Relaxed surfaces of C7Al4Si4 (R-3m)

Miller indices refer to the conventional cell with roughly a = 3.2 Å, c = 55.9 Å. A slab's termination, or an adsorbate's site, needn't be the most stable one. Unless it was free, the lattice is the bulk crystal's, which may come from another functional.

A (0001) slab (4 Al, 7 C and 4 Si atoms), relaxed in r2SCAN:
15
Lattice="3.1925 0 0 -1.5962 2.7648 0 0 0 30.5139" pbc="T T F"
Al 0 0 7.042
C 1.596 0.922 7.304
Si 1.596 0.922 9.173
C 0 0 9.801
Si 0 0 11.699
C 1.596 0.922 12.299
Al 1.596 0.922 14.252
C 0 0 15.257
Al 0 1.843 16.262
C 0 1.843 18.214
Si 0 0 18.815
C 0 0 20.712
Si 0 1.843 21.341
C 0 1.843 23.21
Al 0 0 23.471
